Relaxed structures from a DFT study of the etch step *TaCl4 + *Cl → TaCl5(g) (the Ta is an adatom, and takes Cl from the terrace) on Ta(110) with 3.3 Cl per nm² on its terrace

They can include metastable forms and reference structures, such as a clean host or a free molecule. Learned potentials proposed many of the starting structures, and made any amorphous part.

A slab (Cl8Ta65), relaxed in r2SCAN+rVV10 with the first 32 atoms held:
73
Lattice="11.4097 0 0 -3.8032 10.7572 0 0 0 22.5" pbc="T T F"
Ta 0.951 1.345 6
Ta 3.803 1.345 6
Ta 6.656 1.345 6
Ta 9.508 1.345 6
Ta 0 4.034 6
Ta 2.852 4.034 6
Ta 5.705 4.034 6
Ta 8.557 4.034 6
Ta -0.951 6.723 6
Ta 1.902 6.723 6
Ta 4.754 6.723 6
Ta 7.606 6.723 6
Ta -1.902 9.412 6
Ta 0.951 9.412 6
Ta 3.803 9.412 6
Ta 6.656 9.412 6
Ta 0 0 8.329
Ta 2.852 0 8.329
Ta 5.705 0 8.329
Ta 8.557 0 8.329
Ta -0.951 2.689 8.329
Ta 1.902 2.689 8.329
Ta 4.754 2.689 8.329
Ta 7.606 2.689 8.329
Ta -1.902 5.379 8.329
Ta 0.951 5.379 8.329
Ta 3.803 5.379 8.329
Ta 6.656 5.379 8.329
Ta -2.852 8.068 8.329
Ta 0 8.068 8.329
Ta 2.852 8.068 8.329
Ta 5.705 8.068 8.329
Ta 6.65 1.324 10.603
Ta 9.502 1.349 10.636
Ta -0.025 4.007 10.603
Ta 2.843 3.993 10.606
Ta -0.964 6.755 10.636
Ta 1.925 6.755 10.607
Ta 4.758 6.755 10.593
Ta 0.951 9.427 10.644
Ta 6.643 9.426 10.641
Ta 0.97 1.35 10.661
Ta 3.82 1.342 10.685
Ta 5.718 4.025 10.662
Ta 8.539 4.046 10.673
Ta 7.605 6.715 10.699
Ta -1.899 9.418 10.669
Ta 3.8 9.402 10.658
Ta 0.989 5.348 12.76
Ta 3.823 5.39 12.788
Ta 0.003 8.092 12.848
Ta 11.337 0.107 12.886
Ta 7.581 2.588 12.884
Ta -0.939 2.682 12.872
Ta -1.878 5.458 12.932
Ta 5.592 8.115 12.862
Ta 1.967 10.721 12.913
Ta 4.741 10.743 12.884
Ta 4.838 2.682 13.005
Ta -2.853 8.084 13.009
Ta -0.942 10.724 12.999
Ta 1.819 2.77 13.077
Ta 6.715 5.355 13.051
Ta 2.897 8.027 13.141
Cl 4.359 0.919 14.828
Cl 8.491 4.034 14.762
Cl 6.916 7.207 14.825
Cl -2.537 9.904 14.831
Cl -0.166 6.279 14.897
Cl 4.881 4.496 14.998
Ta 2.371 5.332 15.008
Cl 1.867 3.036 15.639
Cl 2.771 7.643 15.651

A slab (Cl8Ta65), relaxed in r2SCAN+rVV10 with the first 32 atoms held:
73
Lattice="11.4097 0 0 -3.8032 10.7572 0 0 0 22.5" pbc="T T F"
Ta 0.951 1.345 6
Ta 3.803 1.345 6
Ta 6.656 1.345 6
Ta 9.508 1.345 6
Ta 0 4.034 6
Ta 2.852 4.034 6
Ta 5.705 4.034 6
Ta 8.557 4.034 6
Ta -0.951 6.723 6
Ta 1.902 6.723 6
Ta 4.754 6.723 6
Ta 7.606 6.723 6
Ta -1.902 9.412 6
Ta 0.951 9.412 6
Ta 3.803 9.412 6
Ta 6.656 9.412 6
Ta 0 0 8.329
Ta 2.852 0 8.329
Ta 5.705 0 8.329
Ta 8.557 0 8.329
Ta -0.951 2.689 8.329
Ta 1.902 2.689 8.329
Ta 4.754 2.689 8.329
Ta 7.606 2.689 8.329
Ta -1.902 5.379 8.329
Ta 0.951 5.379 8.329
Ta 3.803 5.379 8.329
Ta 6.656 5.379 8.329
Ta -2.852 8.068 8.329
Ta 0 8.068 8.329
Ta 2.852 8.068 8.329
Ta 5.705 8.068 8.329
Ta 6.656 1.337 10.641
Ta -0.02 4.01 10.582
Ta 2.844 4.001 10.597
Ta 5.705 4.024 10.643
Ta 8.538 4.048 10.634
Ta 4.765 6.749 10.595
Ta 1.938 6.757 10.611
Ta 3.785 9.397 10.641
Ta 6.649 9.421 10.633
Ta 0.976 1.347 10.651
Ta 3.825 1.344 10.693
Ta 9.5 1.345 10.672
Ta -0.962 6.741 10.667
Ta 7.601 6.717 10.686
Ta -1.889 9.421 10.665
Ta 0.943 9.412 10.655
Ta 0.962 5.353 12.743
Ta 0.008 0.044 12.787
Ta 3.801 5.39 12.792
Ta -0.909 2.733 12.92
Ta 7.617 2.695 12.879
Ta 9.47 5.361 12.885
Ta 5.651 8.1 12.878
Ta 1.947 10.709 12.891
Ta 2.843 0.027 13.013
Ta 4.85 2.712 13.013
Ta 6.679 5.313 12.992
Ta -0.007 8.077 12.988
Ta 8.524 8.14 13.004
Ta 4.68 10.649 12.951
Ta 1.829 2.741 13.081
Ta 2.894 8.041 13.137
Cl 9.204 1.54 14.734
Cl 4.415 0.967 14.833
Cl 7.074 7.068 14.81
Cl -0.233 6.052 14.94
Cl -1.449 9.103 14.882
Cl 4.789 4.554 15.049
Ta 2.321 5.368 15.006
Cl 1.812 3.066 15.624
Cl 2.629 7.688 15.653

A slab (Cl8Ta65), relaxed in r2SCAN+rVV10 with the first 32 atoms held:
73
Lattice="11.4097 0 0 -3.8032 10.7572 0 0 0 22.5" pbc="T T F"
Ta 0.951 1.345 6
Ta 3.803 1.345 6
Ta 6.656 1.345 6
Ta 9.508 1.345 6
Ta 0 4.034 6
Ta 2.852 4.034 6
Ta 5.705 4.034 6
Ta 8.557 4.034 6
Ta -0.951 6.723 6
Ta 1.902 6.723 6
Ta 4.754 6.723 6
Ta 7.606 6.723 6
Ta -1.902 9.412 6
Ta 0.951 9.412 6
Ta 3.803 9.412 6
Ta 6.656 9.412 6
Ta 0 0 8.329
Ta 2.852 0 8.329
Ta 5.705 0 8.329
Ta 8.557 0 8.329
Ta -0.951 2.689 8.329
Ta 1.902 2.689 8.329
Ta 4.754 2.689 8.329
Ta 7.606 2.689 8.329
Ta -1.902 5.379 8.329
Ta 0.951 5.379 8.329
Ta 3.803 5.379 8.329
Ta 6.656 5.379 8.329
Ta -2.852 8.068 8.329
Ta 0 8.068 8.329
Ta 2.852 8.068 8.329
Ta 5.705 8.068 8.329
Ta 0.985 1.35 10.638
Ta 6.646 1.308 10.6
Ta -0.025 4 10.605
Ta 2.84 3.996 10.609
Ta -0.959 6.749 10.629
Ta 1.926 6.752 10.61
Ta 4.754 6.758 10.585
Ta -1.889 9.419 10.619
Ta 3.801 9.4 10.648
Ta 6.661 9.424 10.642
Ta 3.814 1.337 10.695
Ta 9.513 1.349 10.694
Ta 5.714 4.025 10.663
Ta 8.541 4.043 10.671
Ta 7.606 6.717 10.71
Ta 0.951 9.422 10.654
Ta 7.526 2.595 12.823
Ta 0.974 5.333 12.76
Ta 3.82 5.411 12.792
Ta 5.618 8.081 12.847
Ta 0.085 0.048 12.874
Ta -1.88 5.44 12.91
Ta -0.035 8.075 12.892
Ta -2.824 8.167 12.945
Ta -0.975 10.685 12.944
Ta 1.963 10.74 12.915
Ta -0.919 2.708 12.979
Ta 4.819 2.704 13.022
Ta 6.693 5.345 13.039
Ta 4.725 10.675 12.982
Ta 1.825 2.742 13.067
Ta 2.904 8.066 13.134
Cl 8.534 3.962 14.728
Cl 4.264 0.933 14.793
Cl 10.025 0.895 14.793
Cl 7.061 7.24 14.791
Cl -0.163 6.258 14.928
Cl 4.842 4.537 15.027
Ta 2.341 5.382 15.009
Cl 1.808 3.093 15.645
Cl 2.75 7.69 15.647

A slab (Cl3Ta64), relaxed in r2SCAN+rVV10 with the first 32 atoms held:
67
Lattice="11.4097 0 0 -3.8032 10.7572 0 0 0 22.5" pbc="T T F"
Ta 0.951 1.345 6
Ta 3.803 1.345 6
Ta 6.656 1.345 6
Ta 9.508 1.345 6
Ta 0 4.034 6
Ta 2.852 4.034 6
Ta 5.705 4.034 6
Ta 8.557 4.034 6
Ta -0.951 6.723 6
Ta 1.902 6.723 6
Ta 4.754 6.723 6
Ta 7.606 6.723 6
Ta -1.902 9.412 6
Ta 0.951 9.412 6
Ta 3.803 9.412 6
Ta 6.656 9.412 6
Ta 0 0 8.329
Ta 2.852 0 8.329
Ta 5.705 0 8.329
Ta 8.557 0 8.329
Ta -0.951 2.689 8.329
Ta 1.902 2.689 8.329
Ta 4.754 2.689 8.329
Ta 7.606 2.689 8.329
Ta -1.902 5.379 8.329
Ta 0.951 5.379 8.329
Ta 3.803 5.379 8.329
Ta 6.656 5.379 8.329
Ta -2.852 8.068 8.329
Ta 0 8.068 8.329
Ta 2.852 8.068 8.329
Ta 5.705 8.068 8.329
Ta 0.971 1.34 10.626
Ta 3.806 1.345 10.637
Ta 6.645 1.329 10.61
Ta 0 4.029 10.644
Ta 2.851 4.034 10.63
Ta 5.702 4.04 10.646
Ta -0.94 6.74 10.609
Ta 1.898 6.723 10.637
Ta 4.734 6.729 10.626
Ta -1.891 9.412 10.627
Ta 0.95 9.413 10.635
Ta 3.792 9.415 10.628
Ta 9.512 1.353 10.715
Ta 8.556 4.034 10.689
Ta 7.602 6.717 10.715
Ta 6.655 9.413 10.68
Ta 0.107 0.02 12.887
Ta 5.694 0.031 12.881
Ta 7.485 2.635 12.884
Ta 1.92 2.663 12.862
Ta 4.737 2.726 12.877
Ta 0.966 5.346 12.875
Ta -1.782 5.435 12.882
Ta 3.78 5.409 12.861
Ta 0.007 8.04 12.88
Ta 2.819 8.114 12.879
Ta 5.59 8.052 12.888
Ta -0.923 10.715 12.878
Ta -0.894 2.722 12.989
Ta 6.599 5.347 12.989
Ta -2.799 8.109 12.954
Ta 4.695 10.719 12.953
Cl 8.549 4.042 14.698
Cl 10.014 0.872 14.777
Cl 7.093 7.202 14.777

A slab (Cl8Ta65), relaxed in r2SCAN+rVV10 with the first 32 atoms held:
73
Lattice="11.4097 0 0 -3.8032 10.7572 0 0 0 22.5" pbc="T T F"
Ta 0.951 1.345 6
Ta 3.803 1.345 6
Ta 6.656 1.345 6
Ta 9.508 1.345 6
Ta 0 4.034 6
Ta 2.852 4.034 6
Ta 5.705 4.034 6
Ta 8.557 4.034 6
Ta -0.951 6.723 6
Ta 1.902 6.723 6
Ta 4.754 6.723 6
Ta 7.606 6.723 6
Ta -1.902 9.412 6
Ta 0.951 9.412 6
Ta 3.803 9.412 6
Ta 6.656 9.412 6
Ta 0 0 8.329
Ta 2.852 0 8.329
Ta 5.705 0 8.329
Ta 8.557 0 8.329
Ta -0.951 2.689 8.329
Ta 1.902 2.689 8.329
Ta 4.754 2.689 8.329
Ta 7.606 2.689 8.329
Ta -1.902 5.379 8.329
Ta 0.951 5.379 8.329
Ta 3.803 5.379 8.329
Ta 6.656 5.379 8.329
Ta -2.852 8.068 8.329
Ta 0 8.068 8.329
Ta 2.852 8.068 8.329
Ta 5.705 8.068 8.329
Ta 0.961 1.344 10.614
Ta 6.626 1.33 10.597
Ta -0.017 4.023 10.614
Ta -0.948 6.743 10.604
Ta 1.882 6.733 10.649
Ta 4.733 6.74 10.617
Ta -1.902 9.404 10.598
Ta 3.799 9.421 10.647
Ta 6.657 9.42 10.625
Ta 3.798 1.347 10.666
Ta 9.506 1.35 10.696
Ta 5.727 4.045 10.655
Ta 8.555 4.036 10.655
Ta 2.85 4.051 10.664
Ta 7.614 6.708 10.687
Ta 0.939 9.416 10.662
Ta 7.552 2.587 12.8
Ta 5.727 8.159 12.819
Ta 0.053 0.018 12.897
Ta 1.854 2.661 12.858
Ta 0.896 5.295 12.915
Ta -1.79 5.411 12.874
Ta 3.724 5.376 12.898
Ta -2.787 8.115 12.928
Ta -0.084 8.067 12.872
Ta -1.009 10.663 12.92
Ta 5.645 0.089 12.967
Ta -0.891 2.72 13.001
Ta 4.787 2.757 12.974
Ta 2.859 8.137 13.002
Ta 6.68 5.353 13.068
Ta 4.735 10.741 13.074
Cl 8.479 4.026 14.67
Cl 10.096 0.943 14.85
Cl 3.881 1.22 14.759
Cl 2.088 6.478 14.86
Cl 7.158 7.215 14.893
Cl 3.116 9.981 14.917
Cl 5.109 4.511 15.002
Ta 4.625 6.971 14.955
Cl 4.416 7.825 17.136

A slab (Cl8Ta65), relaxed in r2SCAN+rVV10 with the first 32 atoms held:
73
Lattice="11.4097 0 0 -3.8032 10.7572 0 0 0 22.5" pbc="T T F"
Ta 0.951 1.345 6
Ta 3.803 1.345 6
Ta 6.656 1.345 6
Ta 9.508 1.345 6
Ta 0 4.034 6
Ta 2.852 4.034 6
Ta 5.705 4.034 6
Ta 8.557 4.034 6
Ta -0.951 6.723 6
Ta 1.902 6.723 6
Ta 4.754 6.723 6
Ta 7.606 6.723 6
Ta -1.902 9.412 6
Ta 0.951 9.412 6
Ta 3.803 9.412 6
Ta 6.656 9.412 6
Ta 0 0 8.329
Ta 2.852 0 8.329
Ta 5.705 0 8.329
Ta 8.557 0 8.329
Ta -0.951 2.689 8.329
Ta 1.902 2.689 8.329
Ta 4.754 2.689 8.329
Ta 7.606 2.689 8.329
Ta -1.902 5.379 8.329
Ta 0.951 5.379 8.329
Ta 3.803 5.379 8.329
Ta 6.656 5.379 8.329
Ta -2.852 8.068 8.329
Ta 0 8.068 8.329
Ta 2.852 8.068 8.329
Ta 5.705 8.068 8.329
Ta 3.819 1.33 10.648
Ta 2.875 4.02 10.617
Ta 5.717 4.032 10.648
Ta 8.555 4 10.599
Ta 4.761 6.727 10.624
Ta -1.908 9.392 10.614
Ta 0.967 9.423 10.605
Ta 3.794 9.408 10.598
Ta 6.65 9.421 10.615
Ta 0.968 1.348 10.665
Ta 6.664 1.333 10.663
Ta 9.513 1.34 10.665
Ta 0.004 4.06 10.653
Ta -0.949 6.722 10.656
Ta 1.884 6.726 10.687
Ta 7.613 6.722 10.697
Ta 9.431 5.294 12.802
Ta 3.884 5.43 12.819
Ta 1.928 2.614 12.897
Ta 2.874 8.145 12.93
Ta 5.705 8.122 12.896
Ta -0.005 8.183 12.873
Ta -1.016 10.676 12.914
Ta 1.929 10.677 12.877
Ta 4.683 10.666 12.917
Ta 7.591 10.705 12.866
Ta -0.895 2.746 12.969
Ta 4.818 2.718 12.999
Ta 7.713 2.658 12.962
Ta -2.842 8.138 13.002
Ta 0.919 5.392 13.067
Ta 6.648 5.354 13.073
Cl -0.931 6.649 14.671
Cl 9.413 1.343 14.752
Cl 7.033 7.142 14.849
Cl 3.519 1.428 14.856
Cl 6.478 3.571 14.915
Cl 2.517 6.46 14.895
Cl 0.656 3.633 15.003
Ta 3.136 3.991 14.956
Cl 4.007 4.066 17.138

A slab (Cl8Ta65), relaxed in r2SCAN+rVV10 with the first 32 atoms held:
73
Lattice="11.4097 0 0 -3.8032 10.7572 0 0 0 22.5" pbc="T T F"
Ta 0.951 1.345 6
Ta 3.803 1.345 6
Ta 6.656 1.345 6
Ta 9.508 1.345 6
Ta 0 4.034 6
Ta 2.852 4.034 6
Ta 5.705 4.034 6
Ta 8.557 4.034 6
Ta -0.951 6.723 6
Ta 1.902 6.723 6
Ta 4.754 6.723 6
Ta 7.606 6.723 6
Ta -1.902 9.412 6
Ta 0.951 9.412 6
Ta 3.803 9.412 6
Ta 6.656 9.412 6
Ta 0 0 8.329
Ta 2.852 0 8.329
Ta 5.705 0 8.329
Ta 8.557 0 8.329
Ta -0.951 2.689 8.329
Ta 1.902 2.689 8.329
Ta 4.754 2.689 8.329
Ta 7.606 2.689 8.329
Ta -1.902 5.379 8.329
Ta 0.951 5.379 8.329
Ta 3.803 5.379 8.329
Ta 6.656 5.379 8.329
Ta -2.852 8.068 8.329
Ta 0 8.068 8.329
Ta 2.852 8.068 8.329
Ta 5.705 8.068 8.329
Ta 6.646 1.354 10.641
Ta -0.003 4.036 10.636
Ta 2.849 4.027 10.636
Ta 5.723 4.03 10.64
Ta 8.563 4.027 10.643
Ta -0.947 6.713 10.646
Ta 4.751 6.712 10.626
Ta 0.941 9.422 10.625
Ta 3.797 9.413 10.604
Ta 6.662 9.42 10.604
Ta 3.812 1.332 10.653
Ta 9.489 1.335 10.661
Ta 0.953 1.352 10.667
Ta 7.617 6.72 10.656
Ta 1.894 6.753 10.67
Ta -1.901 9.403 10.652
Ta 0 8.086 12.813
Ta 5.704 8.115 12.764
Ta 1.858 2.61 12.898
Ta 7.631 2.678 12.856
Ta 3.878 5.472 12.9
Ta 2.879 8.17 12.938
Ta 1.917 10.723 12.893
Ta 4.676 10.694 12.944
Ta 4.794 2.693 12.975
Ta 10.426 2.696 12.95
Ta 0.925 5.364 12.964
Ta 6.715 5.357 12.988
Ta 9.509 5.365 12.957
Ta -2.827 8.072 13.041
Ta -0.975 10.692 13.001
Ta 7.547 10.693 12.974
Cl 9.799 1.034 14.787
Cl 3.52 1.551 14.92
Cl 0.315 3.787 14.941
Ta 2.847 4.043 14.932
Cl 8.121 6.377 14.878
Cl 2.31 6.545 14.874
Cl -2.458 9.777 14.897
Cl 5.336 4.371 14.958
Cl 2.805 4.024 17.321
